Relaxed structures from a DFT study of the 180° domain wall on (11-20) in wurtzite CdSe

They can include metastable forms and reference structures, such as a clean host or a free molecule. Learned potentials proposed many of the starting structures, and made any amorphous part.

The unit cell (CdSe), relaxed in r2SCAN+rVV10:
{"group": "P6_3mc", "cell": {"a": 4.446, "c": 6.838}, "sites": [["Cd", "2b", "1/3", "2/3", 0.0554], ["Se", "2b", "1/3", "2/3", 0.4446]]}

The unit cell (CdSe), relaxed in LDA:
{"group": "P6_3mc", "cell": {"a": 4.376, "c": 6.746}, "sites": [["Cd", "2b", "1/3", "2/3", 0.0558], ["Se", "2b", "1/3", "2/3", 0.4442]]}

The unit cell (CdSe), relaxed in HSE06:
{"group": "P6_3mc", "cell": {"a": 4.479, "c": 6.906}, "sites": [["Cd", "2b", "1/3", "2/3", 0.0563], ["Se", "2b", "1/3", "2/3", 0.4437]]}

The unit cell (CdSe), relaxed in r2SCAN:
{"group": "P6_3mc", "cell": {"a": 4.47, "c": 6.884}, "sites": [["Cd", "2b", "1/3", "2/3", 0.0558], ["Se", "2b", "1/3", "2/3", 0.4442]]}

The unit cell (CdSe), relaxed in PBEsol:
{"group": "P6_3mc", "cell": {"a": 4.432, "c": 6.828}, "sites": [["Cd", "2b", "1/3", "2/3", 0.0559], ["Se", "2b", "1/3", "2/3", 0.4441]]}
